Relaxed structures from a DFT study of interstitial C in Si (Fd-3m)

They can include metastable forms, forms that only their symmetry keeps from distorting, and reference structures, such as a clean host or a free molecule. Many lattices were held, and may come from another functional. Learned potentials proposed many of the starting structures, and made any amorphous part.

A supercell with the defect (1 C and 216 Si atoms, charge -1, net moment 1 μB), relaxed in HSE06:
217
Lattice="16.3327 0 0 0 0 16.3327 0 -16.3327 0" pbc="T T T"
Si 0.675 -15.659 0.694
Si 6.137 -15.654 0.691
Si 11.538 -15.657 0.693
Si 3.409 -12.924 0.693
Si 8.872 -12.925 0.685
Si 14.279 -12.927 0.692
Si 0.678 -10.196 0.692
Si 6.141 -10.194 0.691
Si 11.57 -10.208 0.672
Si 3.407 -7.456 0.692
Si 8.849 -7.485 0.681
Si 14.291 -7.487 0.673
Si 0.675 -4.79 0.684
Si 6.125 -4.763 0.675
Si 11.567 -4.766 0.682
Si 3.405 -2.053 0.692
Si 14.277 -2.059 0.69
Si 8.846 -2.042 0.675
Si 4.772 -14.291 2.044
Si 10.203 -14.29 2.049
Si 15.644 -14.291 2.044
Si 2.042 -11.561 2.043
Si 7.508 -11.561 2.036
Si 12.919 -11.564 2.045
Si 4.772 -8.827 2.037
Si 10.211 -8.848 2.041
Si 15.648 -8.836 2.046
Si 2.041 -6.12 2.048
Si 7.485 -6.123 2.041
Si 12.931 -6.128 2.041
Si 4.767 -3.413 2.046
Si 10.206 -3.402 2.042
Si 15.643 -3.426 2.036
Si 2.041 -0.689 2.044
Si 7.496 -0.684 2.047
Si 12.91 -0.689 2.037
Si 3.403 -15.653 3.398
Si 8.859 -15.653 3.403
Si 14.273 -15.659 3.387
Si 0.679 -12.928 3.397
Si 6.145 -12.923 3.385
Si 11.552 -12.929 3.398
Si 3.409 -10.19 3.387
Si 8.856 -10.205 3.413
Si 14.283 -10.2 3.398
Si 0.679 -7.469 3.398
Si 6.128 -7.479 3.413
Si 11.571 -7.488 3.405
Si 3.404 -4.776 3.402
Si 8.845 -4.763 3.405
Si 14.288 -4.773 3.413
Si 0.673 -2.063 3.384
Si 6.13 -2.047 3.398
Si 11.562 -2.045 3.413
Si 7.507 -14.285 4.743
Si 12.904 -14.296 4.738
Si 4.782 -11.554 4.726
Si 15.644 -11.562 4.745
Si 2.046 -8.822 4.738
Si 2.035 -3.425 4.742
Si 4.77 -0.687 4.748
Si 15.637 -0.699 4.726
Si 2.041 -14.29 4.754
Si 10.211 -11.567 4.779
Si 7.491 -8.843 4.771
Si 12.93 -8.847 4.773
Si 4.765 -6.123 4.777
Si 10.208 -6.125 4.765
Si 15.65 -6.128 4.78
Si 7.485 -3.402 4.77
Si 12.926 -3.407 4.771
Si 10.206 -0.681 4.778
Si 0.658 -15.679 6.071
Si 6.156 -15.653 6.077
Si 11.573 -15.652 6.133
Si 3.429 -12.907 6.073
Si 8.844 -12.929 6.134
Si 14.252 -12.926 6.07
Si 0.675 -10.17 6.071
Si 6.125 -10.209 6.123
Si 11.578 -10.209 6.141
Si 3.403 -7.489 6.132
Si 8.851 -7.483 6.133
Si 14.292 -7.495 6.142
Si 0.679 -4.76 6.134
Si 6.124 -4.756 6.138
Si 11.566 -4.768 6.132
Si 3.403 -2.073 6.076
Si 8.84 -2.041 6.138
Si 14.292 -2.042 6.123
Si 4.805 -14.282 7.4
Si 15.6 -14.305 7.381
Si 2.058 -11.514 7.382
Si 2.035 -0.72 7.399
Si 10.209 -14.291 7.492
Si 7.474 -11.571 7.498
Si 12.949 -11.575 7.489
Si 4.761 -8.859 7.495
Si 15.656 -8.867 7.491
Si 10.211 -8.847 7.493
Si 2.041 -6.126 7.492
Si 7.486 -6.123 7.492
Si 12.93 -6.127 7.493
Si 4.754 -3.387 7.485
Si 10.206 -3.403 7.492
Si 15.656 -3.389 7.498
Si 7.47 -0.671 7.485
Si 12.944 -0.677 7.496
Si 3.266 -15.513 8.637
Si 0.831 -13.078 8.582
Si 8.838 -15.649 8.849
Si 14.314 -15.635 8.841
Si 6.102 -12.945 8.842
Si 11.581 -12.932 8.849
Si 3.388 -10.228 8.842
Si 0.683 -7.499 8.85
Si 6.123 -7.488 8.849
Si 3.399 -4.755 8.849
Si 0.697 -2.016 8.842
Si 11.572 -2.04 8.849
Si 14.387 -10.307 8.869
Si 8.845 -10.209 8.851
Si 11.589 -7.505 8.856
Si 14.293 -4.761 8.85
Si 8.827 -4.743 8.854
Si 6.038 -1.955 8.856
C 2.04 -14.295 9.147
Si 7.472 -14.288 10.209
Si 12.944 -14.293 10.21
Si 15.845 -11.764 10.168
Si 4.732 -11.6 10.217
Si 10.213 -11.571 10.207
Si 2.044 -8.862 10.211
Si 7.479 -8.853 10.215
Si 12.98 -8.897 10.19
Si 4.762 -6.122 10.207
Si 10.207 -6.124 10.204
Si 15.654 -6.13 10.207
Si 2.038 -3.389 10.209
Si 7.438 -3.355 10.194
Si 12.936 -3.396 10.215
Si 10.205 -0.679 10.207
Si 15.684 -0.647 10.217
Si 4.61 -0.526 10.16
Si 1.838 -14.088 10.886
Si 11.573 -15.652 11.566
Si 6.083 -15.634 11.557
Si 14.348 -12.965 11.56
Si 8.844 -12.93 11.566
Si 0.715 -10.268 11.559
Si 6.106 -10.224 11.564
Si 11.589 -10.217 11.563
Si 3.403 -7.491 11.567
Si 8.849 -7.486 11.566
Si 14.301 -7.507 11.562
Si 0.681 -4.761 11.565
Si 11.569 -4.765 11.566
Si 6.118 -4.749 11.564
Si 3.385 -2 11.557
Si 8.832 -2.035 11.564
Si 14.308 -2.022 11.564
Si 0.577 -15.749 11.818
Si 3.502 -12.829 11.815
Si 10.209 -14.291 12.925
Si 7.483 -11.569 12.932
Si 12.964 -11.587 12.905
Si 15.671 -8.882 12.903
Si 4.763 -8.847 12.936
Si 10.22 -8.85 12.919
Si 2.042 -6.125 12.925
Si 7.487 -6.116 12.921
Si 12.933 -6.137 12.919
Si 4.752 -3.377 12.912
Si 10.199 -3.404 12.921
Si 15.652 -3.401 12.931
Si 7.46 -0.669 12.911
Si 12.928 -0.68 12.935
Si 4.826 -14.299 13.032
Si 2.055 -11.503 13.049
Si 2.049 -0.741 13.03
Si 15.581 -14.304 13.052
Si 3.408 -15.658 14.336
Si 8.836 -15.649 14.279
Si 0.678 -12.928 14.33
Si 6.168 -12.919 14.35
Si 11.582 -12.931 14.276
Si 8.852 -10.205 14.281
Si 14.3 -10.216 14.283
Si 0.682 -7.5 14.275
Si 6.128 -7.48 14.283
Si 11.571 -7.488 14.287
Si 3.4 -4.753 14.279
Si 8.846 -4.763 14.289
Si 14.288 -4.77 14.281
Si 0.67 -2.084 14.349
Si 6.12 -2.037 14.287
Si 11.562 -2.045 14.283
Si 14.23 -15.666 14.369
Si 3.416 -10.15 14.367
Si 10.219 -11.568 15.636
Si 12.935 -8.852 15.642
Si 7.492 -8.84 15.644
Si 4.765 -6.115 15.639
Si 10.209 -6.126 15.649
Si 15.651 -6.137 15.635
Si 7.483 -3.4 15.646
Si 12.923 -3.41 15.644
Si 10.197 -0.681 15.639
Si 2.041 -14.291 15.68
Si 7.515 -14.291 15.682
Si 12.889 -14.288 15.693
Si 4.777 -11.556 15.68
Si 15.646 -11.563 15.672
Si 2.039 -8.807 15.691
Si 2.042 -3.432 15.682
Si 4.773 -0.69 15.675
Si 15.638 -0.694 15.68
